Relaxed surfaces of TbPdMg (P-62m)

Miller indices refer to the conventional cell with roughly a = 7.5 Å, c = 4.1 Å. A slab's termination, or an adsorbate's site, needn't be the most stable one. Unless it was free, the lattice is the bulk crystal's, which may come from another functional.

A (11-20) slab (9 Mg, 9 Pd and 9 Tb atoms), relaxed in r2SCAN with the first 9 atoms held:
27
Lattice="3.9947 0 0 0 12.9823 0 0 0 25.6045" pbc="T T F"
Mg 1.997 6.491 11.438
Tb 0 3.807 11.707
Tb 0 9.175 11.707
Tb 0 0 12.609
Pd 1.997 2.164 13.257
Pd 0 6.491 13.257
Pd 1.997 10.819 13.257
Mg 1.997 4.915 14.167
Mg 1.997 8.067 14.167
Mg 1.997 0 7.623
Tb 0 2.822 8.171
Tb 0 10.16 8.171
Tb 0 6.491 8.891
Pd 0 0 9.359
Pd 1.997 4.329 9.513
Pd 1.997 8.653 9.513
Mg 1.997 1.551 10.421
Mg 1.997 11.431 10.421
Mg 1.997 0 15.181
Tb 0 2.708 15.419
Tb 0 10.275 15.419
Tb 0 6.491 16.36
Pd 1.997 4.288 16.786
Pd 1.997 8.694 16.786
Pd 0 0 16.944
Mg 1.997 1.62 17.891
Mg 1.997 11.363 17.891

A (11-20) slab (18 Mg, 18 Pd and 18 Tb atoms), relaxed in r2SCAN with the first 20 atoms held:
54
Lattice="3.9947 0 0 0 25.9646 0 0 0 26.623" pbc="T T F"
Mg 1.997 6.491 11.438
Mg 1.997 19.473 11.438
Tb 0 3.807 11.707
Tb 0 9.175 11.707
Tb 0 16.789 11.707
Tb 0 22.158 11.707
Tb 0 0 12.609
Tb 0 12.982 12.609
Pd 1.997 2.164 13.257
Pd 0 6.491 13.257
Pd 1.997 10.819 13.257
Pd 1.997 15.146 13.257
Pd 0 19.473 13.257
Pd 1.997 23.801 13.257
Mg 1.997 4.915 14.167
Mg 1.997 8.067 14.167
Mg 1.997 17.898 14.167
Mg 1.997 21.049 14.167
Mg 1.997 0 15.185
Mg 1.997 12.982 15.185
Mg 1.997 0.013 7.63
Tb 0 2.857 8.176
Tb 0 10.328 8.247
Tb 0 23.122 8.187
Tb 0 15.639 8.256
Tb 0 6.571 8.884
Tb 0 19.401 8.897
Pd 0 25.959 9.37
Pd 1.997 4.362 9.505
Pd 1.997 8.747 9.498
Pd 1.997 17.22 9.502
Pd 1.997 21.61 9.51
Pd 0 12.985 9.561
Mg 1.997 1.554 10.417
Mg 1.997 24.413 10.422
Mg 1.997 11.471 10.459
Mg 1.997 14.495 10.461
Tb 0 15.68 15.422
Tb 0 23.256 15.418
Tb 0 2.737 15.457
Tb 0 10.253 15.465
Tb 0 6.491 16.268
Tb 0 19.469 16.356
Pd 1.997 17.256 16.781
Pd 1.997 21.687 16.788
Pd 1.997 4.402 16.918
Pd 1.997 8.584 16.909
Pd 0 0.042 16.952
Pd 0 12.943 16.954
Mg 1.997 1.67 17.913
Mg 1.997 11.32 17.92
Mg 1.997 14.568 17.892
Mg 1.997 24.376 17.884
Mg 1.997 6.496 18.815

A (11-21) slab (12 Mg, 12 Pd and 12 Tb atoms), relaxed in r2SCAN with the first 18 atoms held:
36
Lattice="8.4934 0 0 -1.4285 8.3724 0 0 0 24.9857" pbc="T T F"
Pd 6.126 0.549 10.423
Pd -0.489 6.131 10.423
Tb 6.493 3.532 10.659
Tb 2.39 6.995 10.659
Mg 3.621 1.848 11.087
Mg 1.213 3.88 11.087
Tb 0.511 0.606 11.317
Pd 3.758 4.453 11.79
Mg 5.5 6.518 11.829
Pd 8.004 2.776 13.156
Pd 1.39 8.357 13.156
Tb 5.697 0.849 13.393
Tb -0.122 5.759 13.393
Mg 5.5 4.074 13.82
Mg 3.091 6.107 13.82
Tb 2.39 2.832 14.05
Pd 5.636 6.68 14.523
Mg 0.314 0.372 14.563
Pd 6.169 3.822 7.951
Pd 2.73 6.724 7.951
Tb 4.591 1.272 8.101
Tb 0.482 4.74 8.101
Mg 7.857 1.657 8.264
Mg 0.312 8.024 8.264
Tb 5.664 6.713 8.694
Mg 3.613 4.282 9.011
Pd 1.856 2.2 9.064
Pd 4.727 2.283 15.89
Pd 1.455 5.044 15.89
Tb 7.644 3.083 15.989
Tb 1.753 8.054 15.989
Tb 4.289 5.083 16.573
Mg 6.456 0.068 16.665
Mg -1.019 6.375 16.665
Pd 0.604 0.715 17.056
Mg 2.27 2.691 17.345

A (10-10) slab (6 Mg, 6 Pd and 6 Tb atoms), relaxed in r2SCAN with the first 8 atoms held:
18
Lattice="3.9947 0 0 0 7.4953 0 0 0 27.7743" pbc="T T F"
Tb 0 0.648 12.017
Pd 0 3.748 12.017
Mg 1.997 5.567 12.017
Mg 1.997 2.838 13.593
Pd 1.997 0 14.181
Tb 0 5.297 14.702
Tb 0 1.55 15.824
Pd 1.997 3.748 16.345
Pd 1.997 3.594 7.962
Tb 0 1.534 8.39
Tb 0 5.248 9.331
Pd 1.997 7.473 9.894
Mg 1.997 2.824 10.498
Mg 1.997 6.613 16.869
Tb 0 4.464 18.264
Pd 0 7.392 18.488
Mg 1.997 1.762 18.577
Mg 1.997 6.608 20.074

A (20-21) slab (30 Mg, 30 Pd and 30 Tb atoms), relaxed in r2SCAN with the first 28 atoms held:
90
Lattice="10.9549 0 0 -5.1283 14.0862 0 0 0 27.9749" pbc="T T F"
Pd 1.806 4.646 11.888
Tb -1.155 5.217 11.904
Pd -0.758 11.689 11.888
Tb -3.719 12.26 11.904
Mg 6.661 4.361 12.728
Mg 4.097 11.404 12.728
Pd 1.806 0.657 13.568
Tb 3.706 2.999 13.552
Pd -0.758 7.701 13.568
Tb 1.142 10.042 13.552
Tb 9.8 0.269 13.987
Mg 6.661 1.457 13.951
Mg 0.487 3.197 14.024
Pd 8.74 3.182 13.987
Tb 7.236 7.312 13.987
Mg 4.097 8.5 13.951
Mg -2.078 10.24 14.024
Pd 6.176 10.225 13.987
Pd 4.719 5.706 14.407
Tb 1.759 6.278 14.423
Pd 2.155 12.749 14.407
Tb -0.805 13.321 14.423
Mg -1.381 5.422 15.247
Mg -3.945 12.465 15.247
Pd 4.719 1.718 16.087
Tb 6.619 4.059 16.071
Pd 2.155 8.761 16.087
Tb 4.055 11.102 16.071
Mg -1.674 9.238 7.799
Tb 8.843 0.903 8.705
Mg -1.792 6.25 8.741
Tb 6.234 7.908 8.732
Pd 4.286 5.675 8.781
Pd 1.789 12.79 8.771
Mg -4.297 13.314 8.772
Mg 5.508 1.059 8.913
Mg 2.888 8.035 8.891
Tb 1.294 5.123 9.126
Pd 0.197 7.89 9.135
Pd 2.797 0.896 9.175
Tb -1.204 12.293 9.163
Pd -3.655 10.577 9.322
Pd -1.253 3.602 9.496
Tb 6.837 4.176 9.511
Tb 4.318 11.231 9.489
Mg 1.152 10.302 10.039
Mg 3.729 3.271 10.124
Tb 0.759 1.886 10.998
Pd 7.254 6.621 11.026
Tb -1.807 8.954 11.016
Pd 4.712 13.67 10.986
Pd 5.825 2.163 11.418
Pd 3.267 9.217 11.365
Mg 3.769 0.426 11.518
Tb 4.302 6.271 11.456
Mg 1.207 7.45 11.502
Mg 5.978 9.214 11.545
Tb 1.756 13.294 11.458
Mg 8.531 2.142 11.56
Mg 9.573 2.527 16.412
Mg 6.973 9.57 16.432
Tb 1.76 1.347 16.515
Mg 3.383 4.245 16.472
Tb -0.798 8.384 16.518
Mg 0.791 11.316 16.46
Pd 0.683 4.302 16.578
Pd -1.913 11.3 16.588
Tb 7.285 0.284 16.972
Pd 7.67 6.762 16.957
Tb 4.729 7.334 16.961
Pd 5.08 13.814 16.979
Mg 1.613 6.479 17.929
Mg -1.027 13.508 17.86
Pd 7.733 2.884 18.474
Tb -1.384 5.161 18.467
Tb -4.015 12.19 18.483
Pd 5.088 9.77 18.655
Pd 3.864 5.218 18.844
Tb 2.12 9.526 18.807
Pd 1.242 12.317 18.799
Tb 4.791 2.401 18.853
Mg 1.694 3.6 19.069
Mg -0.924 10.696 19.078
Pd 2.09 0.899 19.192
Mg 6.444 5.249 19.241
Pd -0.436 7.977 19.206
Tb 7.616 8.409 19.248
Mg 3.818 12.295 19.198
Tb 10.135 1.373 19.264
Mg 4.423 7.462 20.172

A (21-30) slab (15 Mg, 15 Pd and 15 Tb atoms), relaxed in r2SCAN with the first 14 atoms held:
45
Lattice="3.9947 0 0 0 19.8308 0 0 0 26.8293" pbc="T T F"
Mg 1.997 5.707 11.335
Tb 0 11.236 11.582
Pd 1.997 18.414 11.779
Pd 0 14.165 12.597
Tb 0 3.76 13.021
Tb 0 7.668 13.187
Mg 1.997 15.884 13.192
Mg 1.997 1.073 13.264
Pd 1.997 9.915 13.415
Mg 1.997 12.789 13.788
Tb 0 18.318 14.036
Pd 1.997 5.666 14.232
Pd 0 1.416 15.05
Tb 0 10.842 15.475
Pd 0 0.036 8.005
Mg 1.997 1.687 8.147
Mg 1.997 6.717 8.284
Tb 0 9.636 8.301
Tb 0 13.413 8.398
Mg 1.997 18.217 8.488
Pd 1.997 15.493 8.776
Tb 0 4.096 9.34
Pd 1.997 11.375 9.319
Pd 0 7.077 9.996
Tb 0 16.497 10.6
Tb 0 0.51 10.657
Mg 1.997 8.783 10.747
Pd 1.997 2.83 10.922
Mg 1.997 13.805 10.861
Mg 1.997 3.133 15.607
Mg 1.997 8.124 15.699
Tb 0 14.813 15.69
Pd 1.997 17.062 15.919
Mg 1.997 0.098 16.201
Tb 0 5.532 16.423
Pd 1.997 12.75 16.753
Pd 0 8.37 17.449
Tb 0 18.061 17.817
Tb 0 2.06 18.061
Pd 1.997 4.25 18.07
Mg 1.997 10.039 18.139
Mg 1.997 15.353 18.242
Tb 0 12.696 18.633
Mg 1.997 6.97 18.711
Pd 1.997 0.113 18.854
